Relaxed structures: amorphous Hf38Zr29La21Mg12 oxynitride with 40% N

A learned potential made each cell by melting and quenching, and DFT then relaxed it at 0 K.

A cell of the glass, with its volume free (Hf16La9Mg5N25O37Zr12), relaxed in r2SCAN+rVV10:
104
Lattice="11.3033 0 0 0 11.3033 0 0 0 11.3033" pbc="T T T"
N 5.242 2.972 0.256
N 9.117 1.966 0.41
Hf 5.133 7.75 0.536
La 1.778 7.876 0.539
Zr 8.616 8.484 0.693
La 10.81 4.824 0.799
La 2.524 2.747 0.905
La 11.008 0.005 0.971
O 6.368 0.217 0.951
O 10.628 8.866 1.047
O 3.755 9.334 0.986
O 3.925 0.763 1.478
O 3.783 6.701 1.585
O 6.775 7.994 1.568
Zr 5.538 1.947 1.966
N 8.43 4.476 2.17
O 1.495 1.093 2.275
O 2.332 4.507 2.275
O 0.429 6.448 2.268
Zr 9.061 2.449 2.426
O 1.277 9.338 2.5
O 9.124 7.543 2.652
O 11.183 3.409 2.769
O 10.257 0.835 3.003
Hf 4.143 5.235 3
Hf 11.08 8.193 3.095
La 3.051 10.641 3.127
N 7.27 1.978 3.268
N 4.828 3.341 3.383
Mg 7.249 7.695 3.405
Mg 9.15 5.738 3.549
Mg 6.824 4.073 3.571
O 6.138 6.008 3.796
Hf 1.124 5.056 3.915
Hf 0.542 1.786 3.962
O 6.874 9.296 4.468
N 3.132 5.559 4.661
O 0.968 7.046 4.742
O 3.553 8.852 4.75
O 1.566 0.149 4.9
N 10.474 5.095 4.934
N 4.756 0.197 4.957
N 10.506 8.967 4.973
Zr 6.337 1.532 5.096
N 1.391 3.36 5.229
O 10.379 1.989 5.41
N 8.39 7.122 5.36
O 6.798 3.992 5.612
Hf 5.234 9.37 5.645
Zr 8.508 9.425 5.725
Hf 6.717 6.096 5.826
Zr 10.506 6.891 5.943
Hf 3.045 7.163 5.935
N 7.78 0.31 5.981
Zr 0.764 9.977 6.044
La 3.576 3.856 6.293
Hf 11.006 3.745 6.429
N 5.182 7.366 6.41
Zr 3.765 0.578 6.799
Hf 9.382 1.088 6.892
O 10.411 10.677 6.989
N 1.818 8.485 7.077
N 5.658 1.807 7.153
O 9.115 3.076 7.486
N 7.57 9.393 7.537
N 2.686 5.806 7.614
N 4.633 10.194 7.56
O 1.885 11.077 7.576
N 11.116 5.488 7.662
Hf 7.038 3.574 7.756
O 7.577 5.677 7.798
O 10.368 7.825 7.89
Hf 6.727 11.274 7.907
O 3.169 2.056 8.158
O 0.281 2.651 8.24
N 5.128 4.346 8.287
Zr 1.098 7.026 8.494
La 6.234 7.843 8.732
Hf 2.768 9.567 8.744
N 8.543 0.621 8.816
Mg 1.468 1.142 8.948
Zr 9.331 6.069 8.85
La 9.929 9.78 9.202
Mg 1.181 4.161 9.309
Hf 3.899 5.579 9.372
Zr 4.865 2.579 9.453
O 3.392 7.753 9.546
N 7.159 2.8 9.603
O 5.745 0.533 9.704
Zr 9.949 2.511 9.707
O 1.022 8.9 9.73
O 11.166 0.547 10.002
O 3.086 3.9 10.087
N 9.511 4.526 10.115
O 3.004 11.155 10.076
O 1.14 6.011 10.329
N 8.707 7.506 10.251
N 5.555 6.283 10.512
O 5.704 9.243 10.514
Hf 7.606 0.882 10.787
O 0.495 3.082 10.888
O 8.691 10.389 11.246
La 7.173 4.592 11.259
Hf 4.667 10.85 11.251

A cell of the glass, with its volume free (Hf16La8Mg5N24O37Zr12), relaxed in r2SCAN+rVV10:
102
Lattice="11.1996 0 0 0 11.1996 0 0 0 11.1996" pbc="T T T"
Hf 6.43 4.603 0.046
Mg 1.233 2.056 0.2
N 7.811 6.185 0.236
N 10.247 1.386 0.428
O 4.878 5.815 0.446
O 4.255 9.646 0.392
Zr 4.467 1.895 0.631
O 7.403 9.525 0.617
Zr 9.013 8.423 0.734
N 8.045 3.337 1.041
O 2.848 3.084 1.1
O 1.304 9.073 1.16
N 1.837 5.752 1.417
O 10.701 4.22 1.506
N 2.8 0.524 1.631
O 5.367 3.647 1.681
Zr 8.975 5.505 1.868
N 5.61 0.842 2.072
Hf 9.835 2.373 2.085
Hf 3.862 5.261 2.084
O 3.591 7.394 2.114
Hf 4.261 10.338 2.259
O 9.68 9.457 2.364
Zr 1.472 7.671 2.645
La 0.567 10.706 2.696
N 8.14 7.277 2.751
Zr 6.855 2.722 2.915
Zr 0.872 4.66 2.983
Hf 2.679 2.11 3.064
N 0.641 2.244 3.076
La 7.559 10.54 3.069
N 10.833 6.38 3.194
N 8.452 1.485 3.277
O 2.833 9.401 3.418
N 8.047 4.546 3.585
N 2.896 4.103 3.654
N 5.052 5.963 3.785
N 5.515 9.382 3.897
Hf 9.712 8.024 4.022
Hf 4.08 7.857 4.148
Hf 7.132 6.234 4.209
N 0.404 8.947 4.281
O 2.272 6.759 4.368
O 5.469 2.935 4.528
O 0.149 4.192 4.929
O 2.556 1.431 4.95
Mg 9.558 4.835 5.024
Zr 4.344 4.552 5.126
Hf 0.795 2.249 5.391
N 8.764 6.673 5.52
O 6.744 0.266 5.564
N 9.169 9.464 5.556
O 10.83 0.664 5.784
Mg 5.559 1.756 6.024
Hf 5.691 9.814 5.971
Hf 0.112 9.814 6.129
O 6.109 5.403 6.226
La 1.144 6.081 6.224
N 4.346 8.115 6.248
O 3.22 5.269 6.653
La 8.641 0.485 6.946
O 9.556 4.086 6.983
O 1.802 10.638 6.977
O 7.087 2.545 7.073
Zr 8.786 8.015 7.113
O 1.224 8.175 7.146
N 1.366 3.025 7.202
O 4.419 10.794 7.161
Hf 7.601 4.53 7.333
O 6.922 9.032 7.392
O 4.502 2.589 7.52
Zr 3.043 9.116 7.612
Zr 5.616 7.084 7.746
O 10.261 9.555 7.966
La 2.676 1.125 8.166
N 7.569 6.508 8.201
O 10.213 6.894 8.242
Hf 10.94 3.308 8.397
O 10.092 1.582 8.744
La 3.211 4.35 8.792
Hf 6.053 2.305 8.92
O 4.651 8.581 8.942
O 4.704 5.989 9.057
N 7.354 3.971 9.377
Zr 0.143 8.177 9.386
N 7.486 0.983 9.505
O 1.613 6.301 9.546
O 2.048 9.095 9.535
Hf 8.912 5.891 9.728
Mg 10.69 0.096 10.035
O 4.598 0.892 9.969
O 1.279 3.486 9.961
N 10.01 4.21 9.999
La 6.102 10.217 10.046
O 1.43 0.568 10.128
O 4.961 3.353 10.321
Hf 8.784 2.433 10.418
O 10.18 9.471 10.561
La 3.527 7.466 10.811
Zr 0.546 5.27 10.989
N 10.395 6.876 10.989
Mg 2.341 10.36 11.131

A cell of the glass, with its volume free (Hf16La9Mg5N25O37Zr12), relaxed in r2SCAN+rVV10:
104
Lattice="11.4387 0 0 0 11.4387 0 0 0 11.4387" pbc="T T T"
Zr 4.076 1.21 0.018
N 7.711 10.375 0.003
Hf 0.383 1.794 0.324
N 7.299 6.889 0.448
Zr 3.415 8.943 0.393
N 6.058 1.18 0.619
O 5.309 5.08 0.751
O 10.415 5.994 0.816
O 5.582 8.807 0.829
Hf 9.514 10.961 0.933
O 10.39 9.21 1.173
O 3.5 7.082 1.309
O 3.788 10.794 1.3
O 4.03 2.853 1.413
N 1.383 3.314 1.385
O 8.571 4.205 1.352
Zr 6.334 10.839 1.556
Hf 5.552 6.853 1.833
N 10.846 1.068 2.005
La 6.417 3.101 2.061
Zr 8.485 6.239 2.074
O 1.675 8.677 2.39
N 8.168 0.134 2.478
La 10.972 4.162 2.649
Hf 2.798 3.28 3.01
N 6.832 5.728 3.121
La 2.111 11.003 3.106
O 8.41 8.323 3.232
La 10.941 8.316 3.356
Zr 2.856 7.46 3.514
O 4.885 7.727 3.56
O 6.029 10.196 3.583
Hf 9.63 1.154 3.686
O 9.855 6.121 3.692
N 3.267 5.218 3.804
O 9.294 3.131 4.01
N 2.845 1.55 4.071
O 5.324 2.864 4.104
Hf 8.03 10.155 4.099
N 10.162 10.428 4.232
N 0.996 3.592 4.427
O 3.182 9.378 4.511
N 1.27 7.003 4.938
La 5.353 4.89 5.094
O 8.066 0.639 5.192
La 7.995 6.967 5.205
Zr 5.192 9.187 5.268
Mg 4.484 1.53 5.413
Hf 1.882 5.15 5.439
O 10.817 1.514 5.459
O 1.398 11.319 5.463
Hf 1.494 1.896 5.604
Zr 9.953 3.801 5.939
O 5.769 7.219 5.947
N 7.466 9.452 6.023
Zr 10.898 10.892 6.042
Mg 2.367 9.853 6.302
N 5.216 11.26 6.327
O 0.471 9.156 6.364
N 8.186 4.917 6.692
Zr 7.101 0.031 6.829
N 0.067 4.991 6.806
O 3.482 5.247 6.764
Hf 0.145 7.237 6.89
N 2.994 2.201 7.01
N 9.542 7.539 7.047
O 3.978 8.931 6.989
O 5.692 3.422 7.257
N 9.615 2.887 7.693
N 9.623 10.9 7.743
Hf 8.578 9.207 7.911
Hf 7.574 3.302 8.019
La 4.638 7.043 8.001
Hf 3.844 3.668 8.168
O 2.488 10.651 8.183
N 0.481 1.7 8.305
Mg 4.606 10.344 8.3
Zr 8.678 6.162 8.373
O 7.595 1.309 8.629
O 1.015 7.588 8.605
Hf 0.136 3.867 8.654
O 6.806 10.008 8.732
Zr 2.357 1.093 8.853
Hf 10.007 1.159 8.869
O 1.944 4.43 9.123
N 6.852 6.977 9.064
Mg 2.201 9.012 9.146
O 4.634 5.208 9.52
O 10.359 5.622 9.468
N 7.851 4.361 9.733
O 9.02 8.342 9.736
O 4.664 0.05 9.863
N 3.691 2.574 9.904
O 4.074 8.612 9.872
Mg 6.66 0.281 10.105
N 10.73 3.059 10.507
Hf 6.375 5.521 10.478
Zr 7.029 8.614 10.642
O 10.324 0.398 10.741
La 11.079 7.816 10.799
O 1.921 0.786 10.979
Hf 9.526 4.519 11.018
O 1.626 9 10.981
La 3.048 4.518 11.317

A cell of the glass, with its volume free (Hf15La8Mg5N24O35Zr12), relaxed in r2SCAN+rVV10:
99
Lattice="11.0526 0 0 0 11.0526 0 0 0 11.0526" pbc="T T T"
O 10.799 3.468 0.231
O 8.292 3.241 0.258
Mg 1.211 2.032 0.453
N 4.58 7.223 0.507
Hf 2.688 7.999 0.472
O 2.506 3.807 0.585
O 10.22 6.305 0.577
O 6.321 4.897 0.86
Zr 1.001 5.108 1.009
O 7.323 7.513 1.058
O 5.549 10.379 1.116
La 7.186 1.083 1.33
O 9.533 1.166 1.447
O 8.915 9.736 1.355
Zr 9.543 7.855 1.817
La 4.304 4.887 1.866
N 2.229 6.428 2.042
Hf 5.544 8.351 1.993
Zr 9.751 3.085 2.212
Mg 7.43 5.696 2.324
La 3.475 0.513 2.409
O 1.376 1.454 2.355
O 5.238 2.226 2.38
N 3.445 9.015 2.728
N 0.261 4.341 2.787
N 11.031 8.58 2.939
O 5.733 6.551 3.02
La 10.629 10.93 2.986
O 8.484 4.233 3.253
Zr 1.813 7.744 3.476
N 8.923 6.871 3.628
O 6.207 9.059 3.818
O 3.264 3.34 3.869
N 10.255 2.131 4.102
Zr 1.225 2.672 4.206
O 7.068 1.496 4.312
Hf 5.218 2.437 4.418
Hf 10.347 5.262 4.408
N 8.985 10.112 4.541
N 4.557 0.238 4.657
Hf 4.331 9.208 4.804
Hf 9.935 8.336 4.893
O 0.406 6.83 4.978
Zr 7.109 10.606 5.036
N 5.37 4.445 5.072
N 3.18 7.165 5.067
Hf 3.195 5.048 5.171
La 6.759 6.734 5.159
O 1.838 1.126 5.399
N 1.176 4.295 5.506
O 0.666 9.252 5.523
La 8.677 2.555 5.757
O 9.47 4.773 6.182
O 6.042 8.912 6.324
O 5.011 2.184 6.565
O 8.825 7.837 6.602
N 3.333 9.579 6.558
Zr 3.577 0.604 6.666
Hf 1.887 7.972 6.664
La 0.171 0.16 6.873
N 7.763 0.015 6.991
O 3.547 4.833 7.053
Zr 5.493 4.159 7.214
O 6.691 5.759 7.185
Hf 0.355 4.174 7.469
N 10.337 2.366 7.59
O 1.131 6.273 7.69
Hf 7.805 9.095 7.782
Mg 8.37 5.085 7.911
O 2.072 0.656 8.029
O 3.452 7.323 8.056
N 7.244 3.16 8.226
Zr 4.614 8.975 8.201
O 0.989 9.153 8.176
N 4.997 0.053 8.397
Hf 6.822 1.117 8.453
O 1.848 3.822 8.831
O 10.089 4.881 8.921
Hf 2.951 5.562 8.883
N 6.41 8.372 9.098
O 9.273 9.15 9.17
La 10.879 7.418 9.344
N 4.725 4.537 9.469
Zr 9.731 2.26 9.603
O 7.705 5.517 9.769
Zr 1.666 10.505 9.764
N 8.276 0.706 9.879
Mg 3.297 2.901 9.997
N 0.029 0.831 10.092
N 3.467 9.37 10.074
Hf 6.554 3.745 10.214
Hf 4.595 0.013 10.432
O 5.813 1.831 10.449
O 1.853 6.474 10.417
Zr 6.314 6.857 10.442
Mg 9.305 4.877 10.708
Hf 9.717 10.437 10.683
N 2.935 1.015 10.859
N 0.578 9.165 11.004

A cell of the glass, with its volume free (Hf15La9Mg5N23O36Zr11), relaxed in r2SCAN+rVV10:
99
Lattice="11.1986 0 0 0 11.1986 0 0 0 11.1986" pbc="T T T"
Zr 1.675 5.23 0.726
O 7.392 10.159 0.652
O 9.334 3.408 0.862
La 9.863 7.214 0.913
Hf 9.317 10.825 1.211
N 4.042 9.957 1.291
Mg 7.562 2.617 1.389
O 1.827 3.239 1.366
La 4.146 7.48 1.381
Hf 5.752 11.044 1.473
N 5.443 1.941 1.596
O 5.599 5.164 1.56
O 1.279 8.03 1.784
N 10.973 0.719 1.896
Zr 4.081 3.581 1.862
La 1.52 10.327 2.006
N 0.121 5.445 2.222
N 2.886 5.555 2.414
O 9.345 9.171 2.404
O 8.415 1.044 2.528
Mg 9.342 4.508 2.454
N 8.473 6.455 3.041
O 7.465 3.7 3.09
Hf 6.634 5.588 3.227
Zr 1.109 3.783 3.298
O 6.436 10.398 3.273
Hf 1.184 6.868 3.423
N 5.88 7.615 3.385
Hf 7.758 8.494 3.508
O 3.041 0.16 3.615
O 10.258 3.386 3.698
Hf 10.194 1.358 3.796
O 3.362 3.452 3.827
La 6.806 1.597 4.263
O 3.002 7.43 4.279
La 4.434 9.444 4.356
Hf 3.522 5.444 4.581
O 10.96 7.482 4.656
O 0.116 11.002 4.683
O 0.91 2.27 4.758
N 1.386 5.122 4.861
N 5.567 5.32 5.022
Hf 1.949 0.537 5.143
O 8.876 1.275 5.344
La 9.824 5.59 5.45
N 7.924 8.571 5.553
Mg 6.31 7.122 5.739
O 2.328 9.868 5.803
O 5.591 11.138 5.784
O 6.306 2.688 6.317
La 10.844 9.075 6.31
Zr 1.648 3.67 6.398
O 2.629 1.808 6.6
O 3.541 4.669 6.631
O 10.879 3.973 6.799
Zr 5.635 4.473 6.937
O 7.431 5.735 6.913
N 5.071 8.508 6.895
Zr 6.877 9.738 6.874
Zr 5.322 1.195 7.423
N 10.123 6.611 7.646
Hf 3.099 9.386 7.604
La 9.426 1.574 7.734
O 9.707 10.39 7.938
N 7.091 0.443 8.098
O 1.822 6.071 8.266
N 1.085 9.067 8.291
N 3.702 11.167 8.273
Zr 8.291 6.828 8.422
N 4.576 2.86 8.527
Hf 0.031 5.098 8.637
Hf 2.429 1.653 8.687
N 1.682 3.569 8.654
O 0.509 0.979 8.848
N 5.297 5.717 8.772
N 7.256 8.754 8.755
Hf 5.355 7.796 8.989
Hf 3.333 4.834 9.078
O 10.03 3.432 9.234
Mg 1.789 7.547 9.544
N 3.626 8.659 9.533
Zr 11.13 10.244 9.499
Zr 7.645 10.618 9.822
N 8.11 5.934 10.249
Mg 8.678 4.032 10.39
O 5.612 0.222 10.526
N 9.292 0.542 10.459
Hf 5.055 2.305 10.482
Zr 3.578 10.499 10.486
O 3.127 1.41 10.569
O 0.159 5.887 10.553
O 6.861 3.34 10.691
Hf 6.125 5.357 10.717
O 2.853 6.319 10.683
O 1.558 10.469 10.872
N 4.016 4.047 11.001
O 5.749 7.315 10.969
O 10.143 9.238 11.012
La 11.126 2.174 11.12

A cell of the glass, with its volume free (Hf15La8Mg5N24O35Zr12), relaxed in r2SCAN+rVV10:
99
Lattice="11.2767 0 0 0 11.2767 0 0 0 11.2767" pbc="T T T"
N 5.761 3.725 0.075
Mg 6.982 5.26 0.209
O 8.606 0.846 0.264
O 2.892 0.481 0.462
O 3.026 6.868 0.642
O 11.142 7.294 0.588
O 5.743 1.22 0.735
Hf 7.242 8.534 0.673
Hf 9.723 5.783 0.833
O 5.765 9.888 0.772
N 0.144 4.486 0.897
N 6.103 6.869 1.092
N 11.216 1.504 1.454
La 4.122 2.792 1.527
Zr 1.258 11.082 1.485
Hf 1.44 7.332 1.82
Mg 9.439 0.417 2.032
O 8.271 4.843 1.957
O 8.773 7.404 1.986
O 2.213 9.167 2.032
Hf 4.378 6.509 2.121
Hf 6.498 0.023 2.154
O 8 9.861 2.239
Hf 0.511 3.162 2.455
O 10.748 10.373 2.682
Mg 7.274 6.314 2.816
O 7.914 1.294 2.891
N 4.859 4.725 3.014
O 2.331 3.192 3.211
Hf 9.608 8.849 3.161
O 2.131 0.142 3.34
O 4.764 8.165 3.279
N 2.414 6.303 3.355
O 0.025 7.686 3.4
N 5.083 0.083 3.607
Zr 3.487 9.911 3.571
La 8.36 3.336 3.817
O 10.737 2.828 4.113
Zr 3.462 4.577 4.43
N 7.067 6.653 4.807
Hf 1.401 7.269 4.895
O 9.61 5.166 4.991
O 9.098 8.861 5.058
Zr 5.291 7.599 5.2
N 2.78 8.808 5.17
La 0.887 0.447 5.294
Zr 5.214 1.187 5.386
O 6.96 2.55 5.52
Hf 8.877 6.805 5.724
N 4.404 5.94 5.807
N 4.176 3.079 5.907
O 9.934 0.169 6.074
O 10.893 7.682 6.236
N 3.449 0.311 6.343
La 11.212 3.931 6.335
N 1.472 5.741 6.264
O 6.326 0.168 6.693
La 6.369 4.596 6.812
O 5.205 8.785 6.823
Zr 10.084 9.636 6.901
O 1.133 1.98 6.999
Zr 2.996 9.617 7.147
La 8.246 1.376 7.337
N 0.937 10.12 7.268
Zr 3.122 2.165 7.39
O 9.218 3.506 7.409
Hf 3.257 5.775 7.51
N 8.362 6.325 7.637
Zr 0.525 7.004 7.99
N 8.306 9.751 8.014
Zr 6.175 10.025 8.137
N 2.478 7.501 8.351
O 2.602 4.086 8.49
N 6.547 3.175 8.745
N 4.887 5.693 8.774
N 11.166 5.261 8.95
O 10.462 8.317 8.853
Hf 9.136 4.787 8.997
Hf 8.385 7.843 9.079
N 4.123 10.007 9.06
La 1.111 0.283 9.209
O 9.989 0.768 9.281
N 3.935 1.765 9.293
O 6.659 0.297 9.561
Hf 4.619 3.844 9.653
O 6.562 8.444 9.774
O 0.671 2.481 9.987
Mg 8.538 10.861 9.991
La 4.314 7.681 10.055
Hf 1.252 4.285 10.31
Zr 4.534 0.214 10.447
N 8.568 6.298 10.515
Zr 7.065 2.357 10.578
N 8.867 3.522 10.645
Mg 10.728 8.772 10.74
Hf 10.18 2.032 10.935
O 8.856 9.159 10.854
O 0.554 10.271 11.031
O 3.053 4.04 11.153
